Relaxed structures from a DFT study of a Si dangling bond (backed by three Si, a model of the Pb1 centre) near the interface of Si4O5N2 on Si(001)

They can include metastable forms and reference structures, such as a clean host or a free molecule. Learned potentials proposed many of the starting structures, and made any amorphous part.

A reaction's end (H8N22O55Si154), relaxed in r2SCAN:
239
Lattice="11.5491 0 0 0 11.5491 0 -0.5436 -0.5228 28.8671" pbc="T T T"
O 10.892 7.33 0.172
O 3.515 11.259 0.511
Si 2.211 3.549 0.641
Si 9.281 3.857 0.573
O 5.168 6.009 0.578
Si 10.051 11.426 0.608
Si 4.582 7.516 0.663
Si 5.126 11.226 0.704
O 0.105 11.354 0.681
Si 5.222 3.272 0.82
Si 1.83 11.347 0.858
Si 9.438 7.448 1.015
Si 2.281 7.552 1.012
O 5.591 8.036 1.833
Si 9.452 1.828 1.853
Si 5.478 5.225 2.032
Si 1.794 5.5 2.015
Si 9.445 9.549 2.016
Si 1.835 1.762 2.118
Si 5.533 1.473 2.165
Si 9.37 5.517 2.233
Si 1.802 9.464 2.238
Si 5.597 9.611 2.336
Si 7.563 1.755 3.339
Si 11.356 1.836 3.343
Si 11.404 5.548 3.418
Si 7.385 5.596 3.431
Si 11.344 9.452 3.444
Si 3.646 5.542 3.496
Si 7.604 9.599 3.498
Si 3.668 1.698 3.572
Si 3.652 9.558 3.66
Si 11.355 11.435 4.737
Si 7.487 3.664 4.78
Si 11.379 3.671 4.822
Si 3.678 7.516 4.837
Si 11.358 7.507 4.778
Si 7.49 7.569 4.762
Si 7.574 -0.067 4.852
Si 3.683 3.653 4.885
Si 3.63 11.425 5.003
Si 9.426 7.517 6.14
Si 1.736 3.668 6.215
Si 5.612 3.663 6.219
Si 9.43 3.69 6.162
Si 1.727 7.526 6.167
Si 5.604 7.544 6.187
Si 1.659 11.423 6.217
Si 5.63 11.417 6.214
Si 9.49 11.434 6.186
Si 9.434 5.616 7.541
Si 1.702 9.47 7.515
Si 5.602 9.474 7.548
Si 9.447 9.47 7.505
Si 1.718 1.764 7.591
Si 5.609 1.755 7.591
Si 9.459 1.782 7.567
Si 1.737 5.617 7.558
Si 5.617 5.616 7.554
Si 3.666 1.745 8.916
Si 7.531 1.748 8.931
Si 3.678 5.624 8.918
Si 7.527 5.621 8.929
Si 11.36 5.621 8.927
Si 3.635 9.49 8.865
Si 7.532 9.482 8.897
Si 11.359 9.477 8.897
Si 11.368 1.77 8.953
Si -0.174 -0.169 10.307
Si 3.652 -0.175 10.28
Si 7.521 -0.168 10.311
Si -0.171 3.686 10.292
Si 3.674 3.668 10.259
Si 7.517 3.674 10.263
Si -0.172 7.58 10.268
Si 3.649 7.591 10.25
Si 7.527 7.573 10.267
Si 9.434 3.638 11.608
Si 1.768 3.651 11.64
Si 5.594 3.679 11.621
Si 9.459 7.6 11.619
Si 5.579 7.654 11.599
Si 1.76 -0.177 11.687
Si 5.561 -0.166 11.655
Si 9.453 -0.162 11.675
Si 1.744 7.556 11.657
Si 9.479 5.608 12.835
Si 5.535 5.69 12.842
Si 5.561 1.753 13.012
Si 9.441 1.755 13.05
Si 1.754 5.583 12.963
Si 1.745 1.748 13.061
Si 1.802 9.458 13.081
Si 5.613 9.517 13.104
Si 9.447 9.488 13.068
Si 7.514 5.77 14.038
Si -0.217 5.435 14.247
Si 3.694 5.67 14.308
Si -0.187 1.705 14.44
Si 7.479 1.721 14.378
Si 3.674 1.807 14.437
Si -0.156 9.415 14.397
Si 3.713 9.455 14.526
Si 7.555 9.619 14.51
Si 7.329 3.855 15.285
Si -0.126 7.36 15.528
Si 7.529 7.544 15.589
Si 3.612 3.804 15.748
Si -0.185 -0.241 15.81
Si 3.737 -0.106 15.819
Si -0.264 3.609 15.835
Si 3.734 7.47 15.875
Si 7.623 -0.02 16.055
Si 9.068 3.855 16.747
Si 5.624 4.441 16.8
Si 9.488 7.08 16.776
Si 5.781 6.794 16.949
Si 1.684 6.878 16.93
Si 1.748 0.166 17.028
H 1.73 1.665 17.049
Si 1.703 4.369 17.066
Si 5.584 -0.047 17.312
N 9.287 5.424 17.415
Si 9.683 -0.044 17.478
O 8.307 2.755 17.781
O 1.37 7.843 18.235
O 5.367 10.106 18.216
O 6.043 3.95 18.349
N 5.655 1.338 18.434
N 9.777 7.628 18.418
O 10.244 1.112 18.538
O 6.285 6.968 18.51
O 9.48 10.231 18.469
Si 6.905 2.596 18.608
O 1.982 3.707 18.554
Si 9.704 6 18.948
Si 1.847 -0.06 19.365
Si 9.39 8.93 19.424
O 11.135 5.435 19.464
N 3.563 -0.11 19.622
O 3.417 8.662 19.571
Si 4.431 9.934 19.557
Si 1.809 8.369 19.693
Si 4.544 1.314 19.794
Si 7.139 7.054 19.887
Si 10.871 1.319 20.038
N 1.049 1.482 19.958
Si 1.926 3.034 20.032
N 7.802 8.658 20.015
O 7.407 2.32 20.114
N 8.489 5.917 20.128
N 1.189 9.985 20.071
N 3.489 2.52 20.574
O 1.361 7.096 20.686
O 7.564 -0.304 20.801
Si 0.449 5.695 20.819
O 10.37 9.022 20.772
O 5.416 9.7 20.82
O 10.607 -0.006 20.922
O 10.15 2.501 20.894
H 6.148 6.827 20.939
O 1.33 4.29 20.98
Si 7.022 9.742 21.067
Si 7.053 1.181 21.235
Si -0.105 10.191 21.188
N 5.373 1.151 21.349
Si 9.02 5.643 21.734
N 10.756 5.87 22.035
H 2.903 0.524 22.097
Si 3.887 1.61 22.075
O 8.634 4.155 22.236
Si 9.258 2.668 22.263
O 8.002 1.648 22.459
O 8.108 6.695 22.563
O 7.334 9.277 22.603
O 0.527 10.372 22.691
Si 7.244 7.825 23.317
O 5.653 7.445 23.367
O 3.963 2.049 23.646
O 10.186 2.434 23.558
H 1.297 4.771 23.739
Si 10.969 6.168 23.721
O 10.816 7.761 24.069
Si 1.008 10.908 24.167
H 7.09 4.389 24.327
N 0.87 5.479 24.322
O 3.244 8.116 24.335
O 2.518 -0.06 24.381
O 9.658 5.549 24.466
O 0.063 0.565 24.669
Si 4.722 7.519 24.687
Si 3.591 1.053 24.918
N 7.848 7.761 24.921
Si 10.484 1.685 24.953
N 7.115 4.964 25.158
N 0.889 9.505 25.159
Si 8.391 6.094 25.321
Si 10.907 8.758 25.346
O 4.907 0.266 25.439
O 4.601 6.03 25.355
Si 2.212 8.505 25.533
O 9.816 9.94 25.466
O 9.212 0.933 25.618
N 5.38 8.621 25.832
O 10.975 2.819 25.981
Si 1.354 5.561 25.981
Si 7.066 8.838 26.034
N 7.278 10.559 25.998
O 3.028 1.967 26.126
Si 5.735 5.149 26.153
O 1.833 7.094 26.222
Si 8.891 11.03 26.262
O 2.488 4.489 26.403
Si 5.951 -0.074 26.654
O 10.897 7.93 26.729
O 2.977 9.411 26.661
N 5.103 3.677 26.778
N 8.873 6.167 26.946
Si 3.41 3.296 27.018
N 0.003 5.277 27.017
Si 4.493 9.11 27.204
O 6.513 1.311 27.28
Si -0.391 3.633 27.361
O 6.288 6.055 27.393
Si 10.456 6.529 27.443
H 1.935 10.427 27.39
O 7.461 8.39 27.55
H 0.345 10.691 27.503
Si 6.096 2.765 27.913
Si 7.62 6.8 27.949
N 5.168 10.532 27.896
O 1.208 10.912 27.872
O 9.202 11.018 27.857
O 0.766 2.851 28.155
O 4.359 7.894 28.232
O 7.454 3.48 28.423
O 9.926 3.589 28.374
H 1.249 7.206 28.501
N 3.214 2.979 28.726

A reaction's end (H8N22O55Si154), relaxed in r2SCAN:
239
Lattice="11.5491 0 0 0 11.5491 0 -0.5436 -0.5228 28.8671" pbc="T T T"
O 10.899 7.291 0.142
O 0.402 11.215 0.38
O 3.309 11.261 0.376
Si 10.305 11.374 0.519
Si 9.303 3.828 0.553
O 5.157 6.03 0.599
Si 4.957 11.234 0.639
Si 2.197 3.584 0.661
Si 4.605 7.548 0.676
Si 5.189 3.286 0.822
Si 9.461 7.429 0.998
Si 2.311 7.691 1.111
Si 1.862 11.321 1.188
Si 9.572 1.775 1.803
O 5.624 8.075 1.836
Si 5.474 5.233 2.041
Si 1.783 5.569 2.008
Si 9.553 9.553 1.982
Si 5.486 1.458 2.13
Si 1.839 1.837 2.227
Si 9.387 5.498 2.223
Si 5.571 9.661 2.303
Si 1.849 9.454 2.542
Si 7.589 1.717 3.259
Si 11.356 1.859 3.413
Si 7.398 5.597 3.416
Si 11.406 5.56 3.43
Si 7.636 9.646 3.422
Si 3.647 5.581 3.498
Si 3.701 1.729 3.63
Si 11.322 9.457 3.564
Si 3.76 9.576 3.809
Si 7.502 3.645 4.736
Si 7.507 7.597 4.719
Si 7.595 -0.058 4.83
Si 11.352 7.488 4.833
Si 11.357 11.46 4.805
Si 3.696 3.698 4.908
Si 11.379 3.704 4.862
Si 3.718 7.507 4.903
Si 3.669 -0.075 5.083
Si 5.68 -0.106 6.247
Si 9.479 -0.093 6.215
Si 1.748 3.684 6.237
Si 5.644 3.677 6.213
Si 9.417 3.701 6.169
Si 1.741 7.532 6.197
Si 5.657 7.547 6.207
Si 9.409 7.525 6.157
Si 1.676 -0.112 6.259
Si 1.713 9.477 7.54
Si 9.447 9.481 7.519
Si 1.729 1.784 7.617
Si 5.636 1.782 7.609
Si 9.456 1.803 7.588
Si 1.749 5.626 7.585
Si 5.657 5.62 7.568
Si 9.421 5.624 7.555
Si 5.626 9.485 7.56
Si 3.684 1.758 8.927
Si 3.702 5.632 8.923
Si 11.359 5.631 8.934
Si 3.654 9.498 8.874
Si 7.543 9.493 8.92
Si 11.362 9.488 8.909
Si 7.542 1.772 8.961
Si 11.371 1.785 8.966
Si 7.539 5.627 8.965
Si -0.171 -0.158 10.316
Si 3.663 -0.165 10.287
Si 7.527 -0.155 10.327
Si -0.169 3.698 10.304
Si 3.688 3.679 10.269
Si 7.527 3.686 10.297
Si -0.17 7.589 10.277
Si 3.664 7.598 10.258
Si 7.535 7.585 10.288
Si 9.444 3.647 11.63
Si 1.775 3.661 11.644
Si 5.599 3.688 11.639
Si 9.467 7.61 11.634
Si 5.585 7.663 11.614
Si 1.767 -0.168 11.69
Si 5.567 -0.157 11.666
Si 9.46 -0.151 11.688
Si 1.751 7.563 11.658
Si 9.484 5.618 12.849
Si 5.538 5.699 12.852
Si 5.564 1.759 13.022
Si 1.758 5.59 12.966
Si 1.748 1.757 13.065
Si 9.446 1.762 13.063
Si 1.805 9.466 13.082
Si 5.616 9.527 13.114
Si 9.451 9.498 13.079
Si 7.517 5.778 14.045
Si -0.211 5.44 14.253
Si 3.695 5.675 14.312
Si -0.182 1.71 14.446
Si 7.481 1.725 14.386
Si 3.676 1.812 14.442
Si -0.15 9.424 14.403
Si 3.713 9.461 14.53
Si 7.557 9.629 14.518
Si 7.326 3.86 15.286
Si -0.125 7.366 15.528
Si 7.527 7.553 15.592
Si 3.611 3.809 15.749
Si -0.185 -0.234 15.816
Si 3.736 -0.1 15.821
Si -0.264 3.614 15.839
Si 3.731 7.475 15.874
Si 7.621 -0.013 16.063
Si 9.064 3.859 16.748
Si 5.621 4.447 16.802
Si 9.485 7.086 16.771
Si 5.775 6.801 16.946
Si 1.683 6.876 16.927
Si 1.748 0.178 17.026
H 1.732 1.677 17.037
Si 1.702 4.37 17.067
Si 5.579 -0.044 17.317
N 9.282 5.43 17.404
Si 9.678 -0.037 17.484
O 8.301 2.761 17.782
O 1.369 7.839 18.227
O 5.36 10.108 18.216
O 6.039 3.955 18.35
N 5.648 1.343 18.434
N 9.77 7.633 18.411
O 10.234 1.119 18.543
O 1.983 3.703 18.55
O 6.268 6.98 18.506
O 9.469 10.233 18.464
Si 6.899 2.599 18.61
Si 9.694 6.004 18.941
Si 1.84 -0.058 19.359
O 11.126 5.435 19.447
Si 9.38 8.932 19.42
N 3.555 -0.11 19.619
O 3.411 8.66 19.569
Si 4.423 9.933 19.558
Si 1.801 8.367 19.686
Si 4.536 1.315 19.796
Si 7.125 7.059 19.882
Si 10.862 1.319 20.047
N 1.04 1.481 19.955
Si 1.919 3.032 20.03
N 7.792 8.661 20.012
N 1.176 9.984 20.038
O 7.402 2.318 20.114
N 8.471 5.919 20.11
N 3.481 2.52 20.573
O 1.344 7.094 20.675
O 7.556 -0.304 20.797
Si 0.434 5.691 20.81
O 10.365 9.017 20.761
O 5.409 9.7 20.819
O 10.6 -0.013 20.917
O 10.143 2.497 20.91
H 6.134 6.829 20.933
O 1.313 4.285 20.968
Si 7.014 9.743 21.068
Si 7.044 1.179 21.235
Si -0.105 10.184 21.171
N 5.364 1.151 21.347
Si 8.995 5.643 21.717
N 10.728 5.853 22.011
H 2.895 0.524 22.092
Si 3.878 1.61 22.077
O 8.589 4.157 22.21
Si 9.233 2.68 22.266
O 7.99 1.643 22.46
O 8.099 6.706 22.547
O 7.327 9.283 22.605
O 0.562 10.349 22.648
Si 7.239 7.828 23.317
O 5.654 7.437 23.362
O 3.958 2.045 23.648
O 10.138 2.495 23.583
Si 10.947 6.137 23.698
H 1.062 4.529 23.767
O 10.829 7.726 24.049
Si 1.004 10.898 24.135
H 7.046 4.402 24.314
N 0.829 5.38 24.264
O 3.252 8.139 24.29
O 2.507 -0.055 24.37
O 9.625 5.535 24.444
O 0.028 0.567 24.529
Si 4.711 7.531 24.674
Si 3.586 1.04 24.915
Si 10.485 1.675 24.929
N 7.842 7.758 24.921
N 0.869 9.499 25.108
N 7.089 4.963 25.155
Si 8.371 6.086 25.312
Si 10.9 8.754 25.309
O 4.915 0.263 25.424
O 4.587 6.046 25.363
O 9.787 9.922 25.395
Si 2.195 8.509 25.489
O 9.224 0.927 25.622
N 5.382 8.621 25.827
Si 1.331 5.524 25.911
O 11.05 2.763 25.972
O 1.774 7.058 26.048
Si 7.062 8.834 26.043
N 7.281 10.558 26.045
O 3.043 1.961 26.13
Si 5.717 5.159 26.156
Si 8.916 11.011 26.244
O 2.468 4.47 26.382
O 2.953 9.363 26.623
Si 5.929 -0.082 26.663
O 10.83 7.92 26.69
N 5.092 3.685 26.791
N 8.858 6.138 26.938
Si 3.4 3.299 27.009
N -0.003 5.252 26.981
H 1.122 -0.147 27.073
H 1.133 0.593 27.117
Si 4.438 9.097 27.169
O 6.479 1.303 27.307
Si -0.396 3.616 27.335
O 6.28 6.043 27.408
Si 10.452 6.501 27.402
O 7.462 8.377 27.558
O 9.282 10.977 27.833
Si 6.07 2.762 27.925
Si 7.62 6.787 27.943
N 5.083 10.536 27.884
O 0.712 2.853 28.218
O 4.359 7.891 28.227
O 9.869 3.579 28.281
O 7.42 3.451 28.487
O 1.254 7.711 28.511
H 0.49 8.294 28.507
N 3.184 2.999 28.726

A reaction's end (H8N22O55Si154), relaxed in r2SCAN:
239
Lattice="11.5491 0 0 0 11.5491 0 -0.5436 -0.5228 28.8671" pbc="T T T"
O 10.892 7.331 0.172
O 3.515 11.257 0.51
Si 2.21 3.548 0.641
Si 9.281 3.857 0.573
O 5.167 6.01 0.577
Si 10.051 11.426 0.608
Si 4.581 7.517 0.663
Si 5.126 11.226 0.704
O 0.105 11.354 0.682
Si 5.222 3.272 0.82
Si 1.83 11.347 0.857
Si 9.439 7.448 1.015
Si 2.28 7.551 1.012
O 5.591 8.036 1.832
Si 9.452 1.828 1.853
Si 5.478 5.225 2.032
Si 1.793 5.5 2.015
Si 9.445 9.549 2.017
Si 1.835 1.761 2.118
Si 5.532 1.473 2.165
Si 9.37 5.517 2.233
Si 1.801 9.464 2.238
Si 5.597 9.611 2.336
Si 7.562 1.755 3.339
Si 11.356 1.836 3.343
Si 11.404 5.548 3.419
Si 7.385 5.595 3.43
Si 11.344 9.452 3.445
Si 3.646 5.542 3.495
Si 7.604 9.599 3.499
Si 3.667 1.698 3.573
Si 3.651 9.557 3.66
Si 11.355 11.435 4.737
Si 7.486 3.664 4.78
Si 11.379 3.67 4.822
Si 3.678 7.516 4.837
Si 11.358 7.507 4.778
Si 7.49 7.569 4.762
Si 7.574 -0.068 4.852
Si 3.683 3.653 4.885
Si 3.63 11.425 5.003
Si 9.426 7.517 6.14
Si 1.736 3.668 6.215
Si 5.612 3.663 6.219
Si 9.43 3.69 6.161
Si 1.727 7.526 6.167
Si 5.604 7.543 6.187
Si 1.659 11.423 6.217
Si 5.63 11.417 6.214
Si 9.49 11.434 6.186
Si 9.434 5.616 7.541
Si 1.702 9.469 7.515
Si 5.602 9.474 7.548
Si 9.447 9.47 7.505
Si 1.719 1.764 7.591
Si 5.609 1.755 7.591
Si 9.46 1.782 7.567
Si 1.737 5.617 7.559
Si 5.618 5.616 7.554
Si 3.666 1.745 8.916
Si 7.531 1.748 8.931
Si 3.678 5.624 8.918
Si 7.527 5.621 8.929
Si 11.361 5.621 8.927
Si 3.635 9.49 8.865
Si 7.532 9.482 8.897
Si 11.359 9.477 8.897
Si 11.369 1.77 8.953
Si -0.174 -0.169 10.307
Si 3.652 -0.175 10.28
Si 7.521 -0.168 10.311
Si -0.171 3.685 10.292
Si 3.674 3.668 10.259
Si 7.518 3.674 10.263
Si -0.172 7.58 10.268
Si 3.65 7.591 10.25
Si 7.527 7.573 10.267
Si 9.434 3.638 11.608
Si 1.768 3.651 11.64
Si 5.594 3.679 11.621
Si 9.459 7.6 11.619
Si 5.579 7.654 11.599
Si 1.761 -0.177 11.687
Si 5.562 -0.166 11.655
Si 9.454 -0.162 11.675
Si 1.744 7.556 11.657
Si 9.479 5.608 12.835
Si 5.535 5.69 12.842
Si 5.562 1.753 13.012
Si 9.442 1.755 13.05
Si 1.754 5.583 12.963
Si 1.745 1.748 13.061
Si 1.802 9.458 13.081
Si 5.614 9.517 13.104
Si 9.447 9.488 13.068
Si 7.515 5.77 14.038
Si -0.216 5.435 14.247
Si 3.694 5.669 14.308
Si -0.186 1.705 14.439
Si 7.48 1.721 14.378
Si 3.674 1.807 14.437
Si -0.155 9.415 14.397
Si 3.714 9.455 14.526
Si 7.555 9.619 14.51
Si 7.329 3.855 15.285
Si -0.126 7.36 15.528
Si 7.53 7.544 15.589
Si 3.612 3.804 15.748
Si -0.185 -0.241 15.81
Si 3.738 -0.106 15.819
Si -0.264 3.609 15.835
Si 3.735 7.47 15.874
Si 7.623 -0.02 16.055
Si 9.069 3.855 16.747
Si 5.624 4.441 16.8
Si 9.488 7.08 16.776
Si 5.781 6.794 16.949
Si 1.684 6.878 16.93
Si 1.748 0.166 17.028
H 1.731 1.665 17.049
Si 1.703 4.369 17.066
Si 5.584 -0.047 17.312
N 9.287 5.424 17.415
Si 9.683 -0.044 17.478
O 8.307 2.755 17.781
O 1.37 7.843 18.235
O 5.367 10.106 18.216
O 6.043 3.95 18.349
N 5.656 1.338 18.434
N 9.777 7.628 18.418
O 10.245 1.112 18.537
O 6.285 6.968 18.51
O 9.48 10.231 18.468
Si 6.905 2.596 18.608
O 1.982 3.707 18.554
Si 9.704 6 18.948
Si 1.847 -0.06 19.365
Si 9.39 8.93 19.424
O 11.135 5.435 19.464
N 3.563 -0.109 19.622
O 3.418 8.662 19.571
Si 4.431 9.934 19.557
Si 1.809 8.369 19.693
Si 4.545 1.314 19.794
Si 7.139 7.054 19.887
Si 10.871 1.319 20.038
N 1.049 1.482 19.958
Si 1.926 3.034 20.032
N 7.802 8.658 20.015
O 7.407 2.32 20.114
N 8.489 5.917 20.128
N 1.189 9.985 20.071
N 3.489 2.52 20.574
O 1.361 7.096 20.686
O 7.565 -0.304 20.801
Si 0.449 5.695 20.819
O 10.371 9.022 20.772
O 5.416 9.7 20.82
O 10.608 -0.006 20.921
O 10.15 2.501 20.894
H 6.149 6.827 20.939
O 1.33 4.29 20.98
Si 7.022 9.742 21.067
Si 7.053 1.181 21.235
Si -0.104 10.191 21.188
N 5.373 1.151 21.349
Si 9.02 5.643 21.734
N 10.756 5.87 22.035
H 2.903 0.523 22.098
Si 3.887 1.61 22.075
O 8.634 4.155 22.236
Si 9.258 2.668 22.263
O 8.002 1.648 22.458
O 8.108 6.695 22.564
O 7.334 9.277 22.603
O 0.527 10.372 22.691
Si 7.244 7.825 23.317
O 5.653 7.446 23.368
O 3.963 2.049 23.646
O 10.186 2.434 23.558
H 1.298 4.772 23.739
Si 10.969 6.168 23.721
O 10.816 7.761 24.069
Si 1.008 10.908 24.167
H 7.091 4.389 24.328
N 0.87 5.479 24.322
O 3.244 8.116 24.335
O 2.518 -0.06 24.381
O 9.658 5.55 24.466
O 0.063 0.565 24.669
Si 4.722 7.519 24.688
Si 3.591 1.054 24.918
N 7.847 7.761 24.921
Si 10.484 1.685 24.953
N 7.115 4.964 25.158
N 0.889 9.505 25.159
Si 8.39 6.095 25.322
Si 10.907 8.758 25.346
O 4.907 0.267 25.439
O 4.601 6.031 25.355
Si 2.212 8.505 25.533
O 9.816 9.94 25.466
O 9.212 0.933 25.618
N 5.379 8.621 25.832
O 10.976 2.819 25.98
Si 1.354 5.561 25.981
Si 7.066 8.839 26.034
N 7.278 10.559 25.998
O 3.028 1.967 26.126
Si 5.735 5.149 26.154
O 1.833 7.094 26.222
Si 8.891 11.031 26.262
O 2.488 4.489 26.404
Si 5.951 -0.073 26.654
O 10.897 7.931 26.729
O 2.977 9.412 26.661
N 5.103 3.677 26.778
N 8.873 6.168 26.946
Si 3.41 3.297 27.018
N 0.003 5.277 27.017
Si 4.492 9.111 27.204
O 6.513 1.312 27.28
Si -0.391 3.633 27.361
O 6.288 6.055 27.394
Si 10.456 6.529 27.443
H 1.933 10.426 27.388
H 0.343 10.693 27.503
O 7.461 8.39 27.55
Si 6.096 2.766 27.913
Si 7.62 6.8 27.95
N 5.168 10.532 27.896
O 1.208 10.911 27.872
O 9.203 11.018 27.857
O 0.765 2.851 28.156
O 4.358 7.895 28.232
O 7.454 3.48 28.424
O 9.925 3.589 28.372
H 1.248 7.206 28.501
N 3.214 2.979 28.726

A reaction's end (H8N22O55Si154), relaxed in r2SCAN:
239
Lattice="11.5491 0 0 0 11.5491 0 -0.5436 -0.5228 28.8671" pbc="T T T"
O 10.883 7.166 0.124
O 3.29 11.322 0.343
O 0.387 11.482 0.373
Si 10.286 11.492 0.539
Si 9.3 3.845 0.572
O 5.156 6.043 0.606
Si 4.934 11.253 0.631
Si 2.209 3.566 0.664
Si 4.591 7.557 0.689
Si 5.201 3.301 0.824
Si 9.471 7.433 0.989
Si 2.286 7.696 1.102
Si 1.847 11.391 1.167
O 5.624 8.101 1.825
Si 9.55 1.827 1.855
Si 5.471 5.247 2.048
Si 1.773 5.568 1.995
Si 9.556 9.595 1.953
Si 5.484 1.472 2.134
Si 9.371 5.521 2.234
Si 1.863 1.864 2.273
Si 5.554 9.685 2.298
Si 1.816 9.49 2.488
Si 7.574 1.74 3.284
Si 11.361 1.887 3.432
Si 7.387 5.615 3.429
Si 11.4 5.573 3.427
Si 7.634 9.666 3.403
Si 3.634 5.59 3.494
Si 11.31 9.482 3.55
Si 3.719 1.752 3.658
Si 3.724 9.599 3.779
Si 7.498 7.622 4.714
Si 7.589 -0.051 4.833
Si 11.354 -0.071 4.806
Si 7.49 3.667 4.753
Si 11.347 7.509 4.821
Si 3.7 3.723 4.924
Si 11.378 3.729 4.875
Si 3.701 7.53 4.884
Si 3.665 -0.069 5.085
Si 9.404 7.544 6.149
Si 5.675 -0.101 6.249
Si 9.475 -0.08 6.216
Si 1.747 3.703 6.246
Si 5.641 3.7 6.232
Si 9.412 3.718 6.176
Si 1.732 7.549 6.19
Si 5.642 7.569 6.196
Si 1.672 -0.098 6.261
Si 1.709 9.489 7.54
Si 9.444 9.494 7.518
Si 1.725 1.798 7.619
Si 5.63 1.792 7.61
Si 9.451 1.816 7.59
Si 1.746 5.647 7.587
Si 5.651 5.646 7.571
Si 9.416 5.644 7.555
Si 5.62 9.495 7.564
Si 3.679 1.768 8.929
Si 3.697 5.649 8.926
Si 11.355 5.646 8.934
Si 3.648 9.508 8.877
Si 7.54 9.502 8.92
Si 11.358 9.498 8.91
Si 7.536 1.782 8.961
Si 11.367 1.796 8.968
Si 7.535 5.646 8.966
Si 3.658 -0.156 10.288
Si -0.174 -0.148 10.317
Si 7.523 -0.145 10.327
Si -0.173 3.711 10.303
Si 3.684 3.691 10.268
Si 7.522 3.699 10.293
Si -0.173 7.601 10.28
Si 3.66 7.611 10.262
Si 7.534 7.598 10.292
Si 1.772 3.67 11.643
Si 5.596 3.697 11.638
Si 9.439 3.657 11.628
Si 9.465 7.618 11.638
Si 5.583 7.673 11.617
Si 1.764 -0.16 11.691
Si 5.563 -0.15 11.666
Si 9.457 -0.143 11.688
Si 1.748 7.571 11.661
Si 9.481 5.625 12.85
Si 5.536 5.707 12.853
Si 5.561 1.767 13.02
Si 1.755 5.597 12.968
Si 1.746 1.765 13.065
Si 9.444 1.77 13.062
Si 1.804 9.473 13.084
Si 5.614 9.535 13.116
Si 9.449 9.506 13.081
Si 7.514 5.782 14.047
Si -0.213 5.443 14.254
Si 3.693 5.681 14.313
Si -0.184 1.714 14.446
Si 7.478 1.729 14.384
Si 3.674 1.818 14.441
Si -0.151 9.427 14.403
Si 3.712 9.467 14.532
Si 7.554 9.634 14.518
Si 7.323 3.862 15.286
Si -0.127 7.369 15.528
Si 7.523 7.558 15.593
Si 3.611 3.813 15.749
Si -0.184 -0.233 15.814
Si 3.736 -0.095 15.822
Si -0.265 3.616 15.841
Si 3.731 7.48 15.875
Si 7.619 -0.009 16.062
Si 9.062 3.857 16.746
Si 5.621 4.448 16.804
Si 9.482 7.088 16.769
Si 5.774 6.802 16.947
Si 1.682 6.879 16.926
Si 1.748 0.179 17.028
H 1.729 1.677 17.043
Si 1.704 4.371 17.069
Si 5.58 -0.041 17.319
N 9.274 5.431 17.399
Si 9.678 -0.041 17.478
O 8.301 2.763 17.787
O 1.366 7.846 18.224
O 5.364 10.109 18.217
N 5.649 1.343 18.441
O 6.038 3.955 18.352
N 9.768 7.628 18.412
O 10.239 1.113 18.536
O 6.268 6.976 18.508
O 9.466 10.23 18.459
Si 6.899 2.6 18.615
O 1.992 3.701 18.551
Si 9.691 5.998 18.934
Si 1.845 -0.059 19.36
O 11.127 5.425 19.43
Si 9.381 8.929 19.417
N 3.56 -0.111 19.623
O 3.414 8.659 19.567
Si 4.428 9.932 19.559
Si 1.804 8.369 19.682
Si 4.54 1.313 19.804
Si 7.128 7.052 19.882
Si 10.868 1.316 20.038
N 1.045 1.481 19.953
Si 1.925 3.03 20.031
N 7.795 8.654 20.013
N 1.182 9.984 20.045
O 7.4 2.318 20.119
N 8.472 5.905 20.109
N 3.482 2.514 20.585
O 1.348 7.09 20.668
O 7.557 -0.309 20.803
Si 0.434 5.689 20.789
O 10.367 9.018 20.755
O 5.412 9.694 20.821
O 10.604 -0.012 20.914
O 10.147 2.497 20.892
H 6.14 6.822 20.936
O 1.324 4.293 20.963
Si 7.018 9.736 21.07
Si 7.049 1.177 21.241
Si -0.105 10.183 21.171
N 5.368 1.148 21.358
Si 9.004 5.628 21.713
N 10.737 5.856 21.993
H 2.898 0.504 22.093
Si 3.876 1.595 22.086
O 8.625 4.144 22.233
Si 9.26 2.661 22.266
O 8.005 1.639 22.46
O 8.1 6.68 22.551
O 7.333 9.267 22.604
O 0.553 10.352 22.654
Si 7.245 7.812 23.314
O 5.657 7.425 23.358
O 10.194 2.429 23.556
H 1.453 5.098 23.613
O 3.941 2.021 23.661
Si 10.935 6.214 23.668
O 10.71 7.827 23.881
Si 1.014 10.85 24.15
H 7.052 4.396 24.285
N 0.836 5.53 24.289
O 3.238 8.056 24.297
O 2.517 -0.106 24.378
O 9.669 5.567 24.463
O 0.046 0.499 24.618
Si 4.722 7.494 24.675
Si 3.585 1.004 24.924
Si 10.488 1.627 24.924
N 7.841 7.742 24.92
N 7.106 4.938 25.137
N 0.868 9.415 25.082
Si 10.874 8.704 25.247
O 4.602 6.001 25.338
Si 8.378 6.072 25.308
O 4.925 0.236 25.413
O 9.191 0.885 25.544
Si 2.209 8.468 25.498
O 9.804 9.872 25.553
N 5.377 8.595 25.826
Si 1.344 5.505 25.936
O 11.009 2.707 25.993
Si 7.06 8.813 26.043
Si 5.731 5.123 26.143
N 7.275 10.534 26.056
O 3.045 1.901 26.157
O 1.912 7.02 26.226
O 2.48 4.417 26.322
Si 8.897 11.022 26.28
O 10.908 7.645 26.449
O 2.955 9.369 26.601
Si 5.927 -0.098 26.665
N 5.101 3.653 26.776
N 8.84 6.09 26.939
Si 3.408 3.263 27
N 0.032 5.168 27
Si 4.436 9.091 27.166
O 6.474 1.285 27.311
Si -0.374 3.536 27.359
O 6.27 6.023 27.395
Si 10.449 6.398 27.386
O 7.464 8.347 27.553
H 1.556 7.473 27.734
O 9.198 -0.382 27.874
Si 6.083 2.75 27.925
Si 7.614 6.754 27.946
N 5.077 10.525 27.883
O 0.737 2.759 28.222
O 4.318 7.881 28.216
H 9.995 9.005 28.173
O 9.908 3.555 28.331
H 10.716 8.975 28.334
O 7.444 3.441 28.461
O 1.127 7.754 28.562
N 3.197 3.011 28.724
